Relaxed structures from a DFT study of the Σ13 (431)[-111] symmetric tilt grain boundary in fcc Cu

They can include metastable forms and reference structures, such as a clean host or a free molecule. Learned potentials proposed many of the starting structures, and made any amorphous part.

The boundary's supercell (Cu206), relaxed in r2SCAN:
206
Lattice="8.2576 5.2632 0 -2.0644 10.5264 0 0 0 24.3957" pbc="T T T"
Cu 0.002 4.549 0.222
Cu 6.203 4.56 0.203
Cu 2.054 9.825 0.187
Cu -0.004 11.243 0.547
Cu 6.197 11.254 0.527
Cu 4.145 5.979 0.563
Cu 4.137 12.675 0.798
Cu 0.014 2.128 0.935
Cu 2.08 7.39 0.908
Cu -0.004 8.801 1.236
Cu 4.133 3.536 1.29
Cu 6.19 8.812 1.268
Cu 4.119 10.211 1.545
Cu 6.195 15.49 1.599
Cu 2.066 4.961 1.654
Cu 0.025 6.387 1.909
Cu 6.226 6.392 1.917
Cu 2.062 11.65 1.861
Cu 4.149 7.758 2.304
Cu 6.219 13.078 2.283
Cu 2.078 2.518 2.389
Cu 6.196 3.956 2.627
Cu 2.058 9.164 2.621
Cu -0.006 3.927 2.683
Cu -0.012 10.622 2.949
Cu 4.136 5.368 2.98
Cu 6.183 10.653 2.953
Cu 4.146 12.085 3.149
Cu 0.058 1.499 3.417
Cu 2.135 6.769 3.427
Cu 4.14 2.901 3.74
Cu 0.028 8.185 3.692
Cu 6.211 8.174 3.72
Cu 4.112 9.522 3.965
Cu 2.036 4.351 4.102
Cu 6.169 14.892 4.057
Cu 2.052 11.021 4.19
Cu 0.031 5.823 4.267
Cu 6.217 5.823 4.264
Cu 6.29 12.473 4.799
Cu 2.149 1.877 4.922
Cu 4.204 7.18 4.92
Cu 4.152 13.836 5.076
Cu 0.005 3.214 5.159
Cu 2.06 8.515 5.158
Cu 4.132 4.762 5.309
Cu -0.029 9.986 5.302
Cu 6.22 10.017 5.296
Cu 4.147 11.445 5.367
Cu 0.27 1.041 6.454
Cu 2.118 3.784 6.473
Cu 0.118 5.231 6.478
Cu 6.272 5.272 6.478
Cu 2.341 6.327 6.455
Cu 0.039 7.664 6.466
Cu 6.235 7.705 6.465
Cu 4.138 9.138 6.472
Cu 2.048 10.58 6.475
Cu 2.196 12.985 6.467
Cu 6.2 14.311 6.474
Cu 4.126 4.751 7.64
Cu -0.034 9.976 7.645
Cu 4.144 11.431 7.587
Cu 6.219 10.003 7.653
Cu 0.002 3.201 7.782
Cu 2.057 8.504 7.783
Cu 4.149 13.824 7.867
Cu 2.146 1.866 8.015
Cu 4.201 7.168 8.014
Cu 6.29 12.462 8.139
Cu 0.024 5.809 8.689
Cu 6.208 5.807 8.692
Cu 2.029 4.336 8.847
Cu 2.046 11.007 8.76
Cu 6.164 14.877 8.892
Cu 4.107 9.505 8.981
Cu 4.136 2.887 9.205
Cu 6.207 8.159 9.225
Cu 0.025 8.172 9.253
Cu 0.053 1.485 9.527
Cu 2.131 6.757 9.516
Cu 4.14 12.073 9.8
Cu 4.128 5.353 9.969
Cu -0.018 10.609 9.998
Cu 6.175 10.64 9.994
Cu -0.012 3.912 10.264
Cu 2.054 9.149 10.325
Cu 4.126 14.468 10.321
Cu 2.073 2.504 10.557
Cu 4.145 7.743 10.642
Cu 6.215 13.064 10.663
Cu 0.019 6.375 11.041
Cu 6.221 6.379 11.033
Cu 2.056 11.636 11.088
Cu 2.059 4.947 11.293
Cu 6.189 15.477 11.348
Cu 4.113 10.196 11.402
Cu 4.126 3.522 11.658
Cu -0.009 8.788 11.711
Cu 6.185 8.799 11.679
Cu 0.009 2.114 12.011
Cu 2.075 7.376 12.038
Cu 4.132 12.661 12.15
Cu 4.139 5.965 12.385
Cu -0.01 11.229 12.401
Cu 6.191 11.241 12.42
Cu -0.004 4.535 12.725
Cu 6.197 4.546 12.745
Cu 2.048 9.811 12.761
Cu 2.056 3.115 12.996
Cu 4.114 8.4 13.106
Cu 6.18 13.662 13.132
Cu 6.197 6.989 13.434
Cu 0.003 6.978 13.466
Cu 2.061 12.254 13.488
Cu 2.074 5.579 13.743
Cu -0.001 0.299 13.796
Cu 4.127 10.829 13.852
Cu 4.131 4.139 14.058
Cu -0.033 9.397 14.115
Cu 6.168 9.402 14.107
Cu -0.026 2.712 14.481
Cu 2.044 8.032 14.502
Cu 4.115 13.271 14.586
Cu 4.135 6.626 14.819
Cu -0.003 11.834 14.825
Cu 6.199 11.862 14.881
Cu 6.205 5.168 15.147
Cu 0.01 5.137 15.15
Cu 2.057 10.422 15.177
Cu 2.047 3.705 15.347
Cu 4.059 9.021 15.625
Cu 6.136 14.291 15.615
Cu -0.018 7.615 15.918
Cu 6.165 7.605 15.89
Cu 2.053 12.889 15.938
Cu 2.081 6.267 16.163
Cu 0.024 0.898 16.255
Cu 4.157 11.439 16.3
Cu 4.142 4.769 16.388
Cu -0.024 9.966 16.462
Cu 6.162 9.966 16.465
Cu -0.097 3.316 16.997
Cu 1.99 8.61 17.118
Cu 4.044 13.913 17.12
Cu 2.041 1.954 17.274
Cu 4.133 7.275 17.356
Cu 6.189 12.576 17.357
Cu -0.027 5.772 17.494
Cu 6.223 5.804 17.499
Cu 2.061 11.028 17.507
Cu 2.047 4.345 17.564
Cu -0.007 1.478 18.671
Cu 3.997 2.805 18.665
Cu 4.145 5.21 18.673
Cu 2.055 6.652 18.67
Cu -0.042 8.084 18.663
Cu 6.154 8.126 18.664
Cu 3.852 9.463 18.653
Cu -0.079 10.518 18.676
Cu 6.075 10.559 18.676
Cu 4.075 12.005 18.671
Cu 5.923 14.749 18.652
Cu 2.049 4.359 19.785
Cu 6.228 5.813 19.843
Cu 2.067 11.038 19.837
Cu -0.025 5.787 19.851
Cu 4.136 7.286 19.981
Cu 6.191 12.589 19.98
Cu 2.044 1.966 20.065
Cu 1.992 8.621 20.212
Cu 4.048 13.924 20.213
Cu -0.097 3.327 20.337
Cu -0.015 9.982 20.89
Cu 6.169 9.98 20.886
Cu 4.147 4.783 20.958
Cu 4.164 11.454 21.045
Cu 0.03 0.912 21.09
Cu 2.086 6.284 21.179
Cu -0.013 7.631 21.423
Cu 2.058 12.902 21.402
Cu 6.168 7.617 21.451
Cu 4.062 9.033 21.714
Cu 6.14 14.304 21.725
Cu 2.053 3.717 21.998
Cu 0.018 5.15 22.192
Cu 6.211 5.181 22.196
Cu 2.065 10.436 22.166
Cu 2.068 1.322 22.519
Cu 4.14 6.641 22.523
Cu 6.206 11.878 22.462
Cu 2.049 8.047 22.839
Cu 4.12 13.286 22.755
Cu -0.022 2.725 22.86
Cu -0.028 9.411 23.231
Cu 6.174 9.415 23.239
Cu 4.137 4.153 23.286
Cu 0.004 0.313 23.546
Cu 4.134 10.842 23.491
Cu 2.08 5.593 23.599
Cu 0.008 6.991 23.877
Cu 6.202 7.002 23.909
Cu 2.067 12.268 23.855
Cu 4.119 8.414 24.236
Cu 6.184 13.676 24.209
Cu 2.062 3.129 24.348

The cleaved cell (Cu68), relaxed in r2SCAN:
68
Lattice="6.1932 0 0 2.0644 5.2632 0 0 0 37.3957" pbc="T T F"
Cu 4.187 4.799 6.967
Cu 6.226 3.39 7.264
Cu 2.088 1.963 7.564
Cu 4.161 0.547 7.862
Cu 2.087 4.382 8.192
Cu 4.143 2.936 8.527
Cu 6.209 1.526 8.871
Cu 2.077 0.141 9.283
Cu 6.222 3.976 9.625
Cu 2.089 2.572 9.981
Cu 4.168 1.153 10.311
Cu 2.096 4.999 10.674
Cu 4.154 3.574 10.997
Cu 6.225 2.162 11.376
Cu 2.102 0.753 11.718
Cu 6.227 4.588 12.056
Cu 2.084 3.178 12.438
Cu 4.167 1.758 12.763
Cu 6.239 0.348 13.135
Cu 4.147 4.173 13.419
Cu 6.216 2.774 13.863
Cu 2.11 1.379 14.18
Cu 6.242 5.191 14.475
Cu 2.055 3.796 14.931
Cu 4.161 2.375 15.235
Cu 6.268 0.943 15.597
Cu 4.161 4.745 15.761
Cu 6.165 3.388 16.418
Cu 2.105 2.071 16.68
Cu 4.162 0.54 16.824
Cu 1.986 0.022 17.975
Cu 6.189 1.478 17.992
Cu 4.105 2.859 18.018
Cu 1.799 4.215 18.063
Cu 4.135 0.499 19.16
Cu 2.086 2.026 19.326
Cu 6.141 3.345 19.607
Cu 4.114 4.692 20.192
Cu 6.233 0.891 20.382
Cu 4.131 2.325 20.76
Cu 2.021 3.749 21.07
Cu 6.197 5.14 21.513
Cu 2.072 1.322 21.808
Cu 6.184 2.718 22.137
Cu 4.112 4.122 22.557
Cu 6.198 0.295 22.854
Cu 4.127 1.705 23.227
Cu 2.049 3.124 23.559
Cu 6.186 4.533 23.934
Cu 2.06 0.697 24.27
Cu 6.188 2.111 24.613
Cu 4.118 3.524 24.984
Cu 2.059 4.944 25.316
Cu 4.126 1.095 25.676
Cu 2.054 2.509 26.025
Cu 6.182 3.925 26.384
Cu 2.054 0.085 26.726
Cu 6.19 1.503 27.074
Cu 4.114 2.917 27.422
Cu 2.052 4.325 27.759
Cu 4.099 0.485 28.111
Cu 2.038 1.873 28.526
Cu 6.166 3.285 28.862
Cu 4.109 4.73 29.205
Cu 6.182 0.893 29.525
Cu 4.11 2.309 29.833
Cu 2.052 3.739 30.126
Cu 6.209 5.144 30.429

The cleaved cell (Cu68), relaxed in r2SCAN:
68
Lattice="6.1932 0 0 2.0644 5.2632 0 0 0 37.3957" pbc="T T F"
Cu 4.101 1.81 6.825
Cu 4.21 4.188 7.435
Cu 6.207 2.751 7.738
Cu 2.062 1.331 8.062
Cu 6.232 5.183 8.368
Cu 2.086 3.763 8.676
Cu 4.142 2.35 9.117
Cu 6.214 0.906 9.387
Cu 4.143 4.793 9.803
Cu 6.236 3.369 10.136
Cu 2.084 1.955 10.499
Cu 4.164 0.534 10.838
Cu 2.096 4.382 11.179
Cu 4.161 2.963 11.53
Cu 6.224 1.544 11.885
Cu 2.098 0.135 12.244
Cu 6.229 3.977 12.583
Cu 2.092 2.564 12.945
Cu 4.161 1.143 13.291
Cu 2.096 4.991 13.643
Cu 4.157 3.57 13.968
Cu 6.224 2.159 14.35
Cu 2.096 0.746 14.695
Cu 6.225 4.58 15.031
Cu 2.085 3.171 15.404
Cu 4.164 1.752 15.735
Cu 6.235 0.342 16.105
Cu 4.147 4.166 16.389
Cu 6.216 2.766 16.837
Cu 2.108 1.374 17.158
Cu 6.239 5.187 17.45
Cu 2.052 3.793 17.898
Cu 4.16 2.37 18.212
Cu 6.268 0.937 18.578
Cu 4.16 4.738 18.734
Cu 6.165 3.387 19.389
Cu 2.101 2.076 19.653
Cu 4.157 0.538 19.8
Cu 1.977 0.027 20.945
Cu 6.178 1.482 20.967
Cu 4.096 2.863 20.991
Cu 1.796 4.221 21.051
Cu 4.122 0.51 22.133
Cu 2.074 2.029 22.295
Cu 6.129 3.354 22.572
Cu 4.106 4.7 23.161
Cu 6.221 0.899 23.352
Cu 4.119 2.337 23.731
Cu 2.011 3.759 24.029
Cu 6.188 5.153 24.478
Cu 2.064 1.334 24.77
Cu 6.175 2.731 25.094
Cu 4.103 4.136 25.525
Cu 6.192 0.307 25.816
Cu 4.12 1.715 26.198
Cu 2.04 3.134 26.52
Cu 6.175 4.548 26.895
Cu 2.058 0.713 27.234
Cu 6.177 2.127 27.561
Cu 4.107 3.529 27.936
Cu 2.031 4.959 28.254
Cu 4.101 1.078 28.686
Cu 2.033 2.494 29.009
Cu 6.168 3.934 29.365
Cu 2.051 0.102 29.683
Cu 6.17 1.517 29.976
Cu 4.112 2.94 30.29
Cu 2.079 4.356 30.57
